Relaxed structures from a DFT study of the reaction O-Si(SiCl3)Cl2* + H2O → O-Si(SiCl3)Cl(OH)* + HCl (co-reactant's ligand exchange; following O-H* + Si2Cl6 → O-Si(SiCl3)Cl2* + HCl; the grafted Si is bonded to one O of the surface; SiCl3 = trichlorosilyl) on amorphous SiO2 with 4.1 OH per nm²

They can include metastable forms and reference structures, such as a clean host or a free molecule. Learned potentials proposed many of the starting structures, and made any amorphous part.

A slab (Cl5H11O60Si31), relaxed in r2SCAN+rVV10 with the first 34 atoms held:
107
Lattice="12.0481 0 0 -0.1842 12.0409 0 0 0 27.5" pbc="T T F"
H 6.495 8.504 6
H 1.397 2.37 6.221
H 5.891 4.253 6.189
H 11.44 11.547 6.236
O 0.269 11.59 6.618
O 0.771 2.226 6.933
O 8.161 3.645 7.092
H 10.634 4.226 7.212
Si 6.606 3.958 7.436
Si 6.571 8.685 7.449
Si 0.771 0.764 7.654
O 7.192 10.182 7.744
H 2.94 4.14 7.884
Si 9.444 3.98 8.027
O 5.941 2.668 8.148
O 7.549 7.546 8.092
O 5.076 8.57 8.086
O 2.237 0.405 8.21
O 6.488 5.182 8.481
O 9.145 0.083 8.704
O 11.695 0.874 8.784
O 9.067 5.368 8.81
O 3.884 10.753 8.875
O 9.703 2.679 8.951
Si 7.654 6.183 8.968
Si 7.948 10.878 9
Si 3.326 0.06 9.346
Si 10.2 1.178 9.301
Si 4.285 9.267 9.312
O 8.806 9.659 9.647
O 2.968 8.441 9.835
O 6.863 11.426 10.101
O 5.329 9.28 10.562
O 2.308 11.819 10.685
Si 3.014 4.295 9.33
O 3.008 5.891 9.458
O 4.47 1.165 9.661
Si 5.365 2.516 9.669
O 4.384 3.748 9.987
O 1.807 3.593 10.158
O 7.322 6.419 10.536
Si 2.852 7.02 10.572
O 6.529 2.626 10.808
O 10.354 1.097 10.902
Si 9.2 9.47 11.213
O 1.411 6.784 11.283
O 10.69 9.989 11.492
O 11.731 3.28 11.557
O 4.138 7.026 11.574
Si 1.3 3.31 11.673
O 9.002 7.958 11.713
Si 7.112 11.49 11.706
O 9.042 3.182 11.78
Si 10.452 2.366 11.912
Si 4.962 8.4 11.91
O 7.968 0.864 12.03
Si 7.607 2.436 12.009
Si 7.656 7.082 11.966
Si 2.017 0.28 12.144
O 8.19 10.366 12.102
O 1.946 1.913 12.221
O 0.343 11.774 12.379
O 6.409 8 12.489
O 1.695 4.569 12.651
Si 1.183 6.119 12.75
O 5.875 11.321 12.733
O 3.964 9.257 12.842
Si 11.436 10.56 12.804
O 7.937 6.048 13.169
O 2.778 11.627 13.267
O 10.725 1.82 13.402
O 11.72 6.139 13.356
O 0.231 9.3 13.36
O 7.125 2.756 13.519
O 1.972 7.168 13.722
O 10.373 11.211 13.872
Si 3.377 10.276 13.954
Si 10.281 0.679 14.445
Si 1.18 8.45 14.371
Si 5.959 11.276 14.386
H 8.036 10.447 14.581
Si 8.239 6.461 14.727
O 9.705 7.188 14.741
O 8.734 0.926 14.794
Si 11.197 6.612 14.841
Si 7.375 1.853 14.874
O 2.286 9.502 14.876
O 7.137 10.266 14.878
O 4.583 10.661 14.936
O 6.217 0.731 14.955
H 7.039 8.344 15.141
O 7.114 7.403 15.364
O 0.159 7.756 15.428
O 8.352 5.109 15.625
O 11.192 0.856 15.772
O 11.092 5.34 15.853
H 9.252 4.944 15.952
H 7.557 3.699 16.067
H 11.848 4.816 16.124
O 7.331 2.755 16.184
Cl 2.696 0.645 16.851
Si 11.246 0.904 17.382
Cl 0.89 9.988 17.939
Cl 11.144 2.855 17.997
Si 1.03 12.013 18.077
Cl 9.494 11.922 18.174
Cl 1.618 0.5 19.996

A slab (Cl4H12O61Si31), relaxed in r2SCAN+rVV10 with the first 34 atoms held:
108
Lattice="12.0481 0 0 -0.1842 12.0409 0 0 0 27.5" pbc="T T F"
H 6.495 8.504 6
H 1.397 2.37 6.221
H 5.891 4.253 6.189
H 11.44 11.547 6.235
O 0.269 11.591 6.618
O 0.771 2.226 6.933
O 8.161 3.645 7.092
H 10.633 4.226 7.212
Si 6.606 3.958 7.436
Si 6.571 8.685 7.449
Si 0.771 0.764 7.654
O 7.192 10.182 7.743
H 2.94 4.14 7.884
Si 9.444 3.98 8.027
O 5.941 2.668 8.148
O 7.549 7.546 8.092
O 5.076 8.57 8.086
O 2.237 0.405 8.21
O 6.488 5.182 8.481
O 9.145 0.083 8.704
O 11.695 0.874 8.784
O 9.067 5.368 8.81
O 3.884 10.753 8.875
O 9.703 2.679 8.951
Si 7.654 6.183 8.968
Si 7.948 10.878 9
Si 3.326 0.06 9.347
Si 10.2 1.178 9.301
Si 4.285 9.267 9.312
O 8.806 9.659 9.647
O 2.968 8.441 9.835
O 6.863 11.426 10.101
O 5.329 9.28 10.562
O 2.308 11.819 10.685
Si 3.007 4.291 9.33
O 2.997 5.887 9.465
O 4.473 1.164 9.662
Si 5.364 2.518 9.672
O 4.379 3.747 9.987
O 1.8 3.577 10.149
O 7.321 6.428 10.532
Si 2.849 7.021 10.574
O 6.518 2.633 10.828
O 10.34 1.088 10.902
Si 9.203 9.47 11.211
O 1.407 6.798 11.283
O 10.697 9.982 11.473
O 11.727 3.261 11.565
O 4.138 7.025 11.571
Si 1.296 3.302 11.667
O 9.001 7.963 11.72
Si 7.105 11.483 11.704
O 9.039 3.172 11.792
Si 10.446 2.35 11.92
Si 4.961 8.399 11.911
O 7.943 0.861 12.048
Si 7.601 2.436 12.025
Si 7.657 7.082 11.968
Si 2.015 0.278 12.142
O 8.199 10.374 12.103
O 1.952 1.911 12.222
O 0.337 11.778 12.36
O 6.409 8.002 12.49
O 1.694 4.57 12.628
Si 1.173 6.117 12.741
O 5.862 11.295 12.72
O 3.958 9.251 12.845
Si 11.458 10.541 12.78
O 7.942 6.035 13.151
O 11.708 6.139 13.335
O 0.274 9.287 13.308
O 2.76 11.616 13.273
O 10.714 1.789 13.405
O 7.148 2.747 13.556
O 1.969 7.141 13.733
O 10.402 11.167 13.867
Si 3.358 10.264 13.958
Si 10.309 0.627 14.444
Si 1.174 8.434 14.362
Si 5.94 11.254 14.372
H 8.001 10.382 14.485
Si 8.221 6.383 14.736
O 8.753 0.856 14.793
O 9.703 7.064 14.812
O 6.209 0.719 14.926
Si 7.412 1.785 14.863
Si 11.213 6.557 14.854
O 2.275 9.485 14.886
O 7.124 10.251 14.863
O 4.562 10.664 14.94
H 7.048 8.303 15.131
O 7.11 7.363 15.353
O 0.128 7.767 15.403
O 8.358 5.038 15.592
Cl 1.997 3.419 15.665
H 7.643 4.402 15.732
O 11.197 0.798 15.784
O 11.358 5.263 15.844
H 0.217 4.94 15.938
O 7.415 2.674 16.208
H 10.365 3.848 16.491
H 8.28 2.759 16.65
O 10.126 2.992 16.906
Si 11.195 1.779 17.081
Si 1.38 2.397 17.354
Cl 2.535 0.735 17.51
Cl 10.605 0.712 18.706
Cl 1.649 3.619 18.955

A slab (Cl4H12O61Si31), relaxed in r2SCAN+rVV10 with the first 34 atoms held:
108
Lattice="12.0481 0 0 -0.1842 12.0409 0 0 0 27.5" pbc="T T F"
H 6.495 8.504 6
H 1.397 2.37 6.221
H 5.891 4.253 6.189
H 11.44 11.547 6.235
O 0.269 11.591 6.618
O 0.771 2.226 6.933
O 8.161 3.645 7.092
H 10.633 4.226 7.212
Si 6.606 3.958 7.436
Si 6.571 8.685 7.449
Si 0.771 0.764 7.654
O 7.192 10.182 7.743
H 2.94 4.14 7.884
Si 9.444 3.98 8.027
O 5.941 2.668 8.148
O 7.549 7.546 8.092
O 5.076 8.57 8.086
O 2.237 0.405 8.21
O 6.488 5.182 8.481
O 9.145 0.083 8.704
O 11.695 0.874 8.784
O 9.067 5.368 8.81
O 3.884 10.753 8.875
O 9.703 2.679 8.951
Si 7.654 6.183 8.968
Si 7.948 10.878 9
Si 3.326 0.06 9.347
Si 10.2 1.178 9.301
Si 4.285 9.267 9.312
O 8.806 9.659 9.647
O 2.968 8.441 9.835
O 6.863 11.426 10.101
O 5.329 9.28 10.562
O 2.308 11.819 10.685
Si 3.01 4.297 9.333
O 2.999 5.891 9.48
O 4.472 1.166 9.663
Si 5.364 2.519 9.669
O 4.383 3.751 9.986
O 1.807 3.582 10.156
O 7.328 6.406 10.542
Si 2.841 7.027 10.587
O 6.53 2.646 10.81
O 10.366 1.091 10.898
Si 9.199 9.465 11.212
O 1.402 6.801 11.303
O 10.705 9.951 11.452
O 11.742 3.27 11.573
O 4.124 7.044 11.593
Si 1.309 3.31 11.676
O 8.997 7.955 11.722
Si 7.122 11.501 11.707
O 9.069 3.19 11.762
Si 10.467 2.352 11.915
Si 4.959 8.412 11.917
O 7.994 0.877 11.986
Si 7.635 2.445 11.982
Si 7.65 7.081 11.969
Si 2.01 0.284 12.138
O 8.193 10.371 12.099
O 1.957 1.915 12.226
O 0.331 11.779 12.33
O 6.409 8.009 12.476
O 1.703 4.575 12.641
Si 11.481 10.518 12.746
Si 1.171 6.117 12.764
O 5.892 11.397 12.76
O 3.998 9.286 12.87
O 7.905 6.071 13.205
O 0.327 9.285 13.272
O 2.745 11.624 13.274
O 10.718 1.781 13.401
O 11.706 6.138 13.359
O 7.198 2.749 13.516
O 1.977 7.136 13.753
O 10.421 11.128 13.829
Si 3.365 10.291 13.972
Si 10.333 0.583 14.408
Si 1.185 8.437 14.366
Si 5.936 11.368 14.414
O 8.756 0.755 14.715
Si 8.145 6.582 14.743
Si 7.512 1.82 14.831
O 9.678 7.102 14.808
H 8.017 10.677 14.785
Si 11.191 6.568 14.872
O 2.295 9.486 14.893
O 7.116 10.365 14.925
O 4.554 10.757 14.947
O 6.254 0.82 15.012
H 7.141 8.637 15.089
O 7.126 7.684 15.291
O 0.107 7.797 15.391
O 11.2 0.714 15.754
Cl 1.839 3.425 15.76
O 7.873 5.314 15.752
H 7.823 3.734 15.913
O 11.184 5.315 15.878
H 11.97 4.772 16
O 7.819 2.76 16.097
H 7.489 5.621 16.58
Cl 2.737 0.532 17.041
H 9.427 2.646 17.043
Si 11.33 1.401 17.22
Si 1.494 2.118 17.33
O 10.325 2.634 17.426
Cl 10.889 11.975 18.619
Cl 1.97 3.066 19.063

A slab (Cl4H12O61Si31), relaxed in r2SCAN+rVV10 with the first 34 atoms held:
108
Lattice="12.0481 0 0 -0.1842 12.0409 0 0 0 27.5" pbc="T T F"
H 6.495 8.504 6
H 1.397 2.37 6.221
H 5.891 4.253 6.189
H 11.44 11.547 6.236
O 0.269 11.59 6.618
O 0.771 2.226 6.933
O 8.161 3.645 7.092
H 10.634 4.226 7.212
Si 6.606 3.958 7.436
Si 6.571 8.685 7.449
Si 0.771 0.764 7.654
O 7.192 10.182 7.744
H 2.94 4.14 7.884
Si 9.444 3.98 8.027
O 5.941 2.668 8.148
O 7.549 7.546 8.092
O 5.076 8.57 8.086
O 2.237 0.405 8.21
O 6.488 5.182 8.481
O 9.145 0.083 8.704
O 11.695 0.874 8.784
O 9.067 5.368 8.81
O 3.884 10.753 8.875
O 9.703 2.679 8.951
Si 7.654 6.183 8.968
Si 7.948 10.878 9
Si 3.326 0.06 9.346
Si 10.2 1.178 9.301
Si 4.285 9.267 9.312
O 8.806 9.659 9.647
O 2.968 8.441 9.835
O 6.863 11.426 10.101
O 5.329 9.28 10.562
O 2.308 11.819 10.685
Si 3.008 4.294 9.333
O 3 5.889 9.474
O 4.473 1.164 9.663
Si 5.366 2.517 9.671
O 4.38 3.746 9.988
O 1.8 3.586 10.156
O 7.317 6.418 10.535
Si 2.849 7.025 10.582
O 6.529 2.636 10.815
O 10.356 1.091 10.901
Si 9.204 9.463 11.208
O 1.41 6.803 11.299
O 10.707 9.959 11.452
O 11.733 3.267 11.582
O 4.134 7.036 11.584
Si 1.302 3.31 11.676
O 8.999 7.953 11.713
Si 7.117 11.487 11.706
O 9.056 3.174 11.795
Si 10.46 2.344 11.929
Si 4.962 8.408 11.915
O 7.974 0.864 12.016
Si 7.616 2.434 12.006
Si 7.651 7.08 11.965
Si 2.015 0.284 12.14
O 8.2 10.366 12.099
O 1.956 1.916 12.222
O 0.337 11.779 12.349
O 6.41 8.005 12.489
O 1.7 4.577 12.64
O 5.887 11.336 12.747
Si 1.184 6.123 12.761
Si 11.467 10.529 12.755
O 3.977 9.272 12.855
O 7.926 6.042 13.166
O 0.304 9.288 13.282
O 2.764 11.632 13.272
O 10.727 1.771 13.412
O 11.719 6.147 13.361
O 7.15 2.737 13.531
O 1.982 7.151 13.748
O 10.389 11.138 13.824
Si 3.371 10.288 13.963
Si 10.308 0.59 14.427
Si 1.193 8.454 14.359
Si 5.955 11.282 14.4
H 8.007 10.391 14.549
Si 8.233 6.465 14.722
O 9.684 7.218 14.721
O 8.749 0.829 14.76
Si 11.18 6.645 14.836
Si 7.437 1.806 14.853
O 2.289 9.505 14.888
O 7.115 10.247 14.885
O 4.566 10.699 14.948
O 6.241 0.735 14.989
H 7.008 8.325 15.154
O 7.092 7.383 15.365
O 0.128 7.813 15.4
O 8.375 5.113 15.621
Cl 1.675 3.428 15.685
O 11.182 0.684 15.778
H 9.288 4.968 15.938
O 11.079 5.396 15.867
H 7.656 3.695 15.994
H 11.811 4.775 15.967
O 7.559 2.726 16.166
H 9.207 2.606 17.019
Si 11.188 1.485 17.194
O 10.161 2.728 17.198
Cl 2.623 0.7 17.277
Si 1.325 2.264 17.365
Cl 10.806 0.148 18.684
Cl 1.689 3.396 19.01

A slab (Cl4H12O61Si31), relaxed in r2SCAN+rVV10 with the first 34 atoms held:
108
Lattice="12.0481 0 0 -0.1842 12.0409 0 0 0 27.5" pbc="T T F"
H 6.495 8.504 6
H 1.397 2.37 6.221
H 5.891 4.253 6.189
H 11.44 11.547 6.236
O 0.269 11.59 6.618
O 0.771 2.226 6.933
O 8.161 3.645 7.092
H 10.634 4.226 7.212
Si 6.606 3.958 7.436
Si 6.571 8.685 7.449
Si 0.771 0.764 7.654
O 7.192 10.182 7.744
H 2.94 4.14 7.884
Si 9.444 3.98 8.027
O 5.941 2.668 8.148
O 7.549 7.546 8.092
O 5.076 8.57 8.086
O 2.237 0.405 8.21
O 6.488 5.182 8.481
O 9.145 0.083 8.704
O 11.695 0.874 8.784
O 9.067 5.368 8.81
O 3.884 10.753 8.875
O 9.703 2.679 8.951
Si 7.654 6.183 8.968
Si 7.948 10.878 9
Si 3.326 0.06 9.346
Si 10.2 1.178 9.301
Si 4.285 9.267 9.312
O 8.806 9.659 9.647
O 2.968 8.441 9.835
O 6.863 11.426 10.101
O 5.329 9.28 10.562
O 2.308 11.819 10.685
Si 3.008 4.294 9.333
O 3 5.889 9.474
O 4.473 1.164 9.662
Si 5.366 2.517 9.671
O 4.38 3.747 9.988
O 1.801 3.587 10.158
O 7.317 6.419 10.534
Si 2.849 7.025 10.583
O 6.529 2.635 10.816
O 10.356 1.09 10.9
Si 9.205 9.462 11.208
O 1.411 6.802 11.302
O 10.708 9.958 11.451
O 11.733 3.267 11.58
O 4.134 7.036 11.584
Si 1.302 3.31 11.678
O 8.999 7.953 11.712
Si 7.118 11.488 11.705
O 9.056 3.175 11.795
Si 10.46 2.344 11.927
Si 4.962 8.408 11.916
O 7.975 0.864 12.016
Si 7.617 2.434 12.006
Si 7.651 7.08 11.965
Si 2.015 0.284 12.14
O 8.201 10.366 12.099
O 1.956 1.916 12.223
O 0.338 11.779 12.348
O 6.411 8.006 12.489
O 1.697 4.576 12.644
O 5.888 11.337 12.746
Si 1.183 6.123 12.764
Si 11.469 10.529 12.753
O 3.977 9.272 12.855
O 7.924 6.041 13.165
O 0.308 9.289 13.28
O 2.764 11.63 13.271
O 10.727 1.772 13.41
O 11.718 6.15 13.363
O 7.154 2.737 13.533
O 1.982 7.15 13.751
O 10.391 11.137 13.823
Si 3.372 10.288 13.964
Si 10.312 0.589 14.425
Si 1.194 8.455 14.359
Si 5.958 11.283 14.4
H 8.006 10.383 14.539
Si 8.231 6.464 14.721
O 9.68 7.222 14.717
O 8.754 0.828 14.763
Si 11.177 6.652 14.836
Si 7.443 1.805 14.854
O 2.289 9.507 14.889
O 7.116 10.246 14.883
O 4.568 10.702 14.948
O 6.246 0.735 14.991
H 7.002 8.32 15.155
O 7.087 7.378 15.366
O 0.125 7.818 15.399
O 8.377 5.112 15.619
O 11.193 0.687 15.771
Cl 1.697 3.504 15.757
H 9.29 4.972 15.939
O 11.07 5.407 15.872
H 7.662 3.694 15.994
H 11.81 4.802 16.003
O 7.569 2.725 16.168
H 9.219 2.612 17.01
Cl 2.626 0.691 17.204
Si 11.199 1.488 17.186
O 10.174 2.733 17.19
Si 1.339 2.257 17.376
Cl 10.814 0.15 18.676
Cl 1.713 3.301 19.076
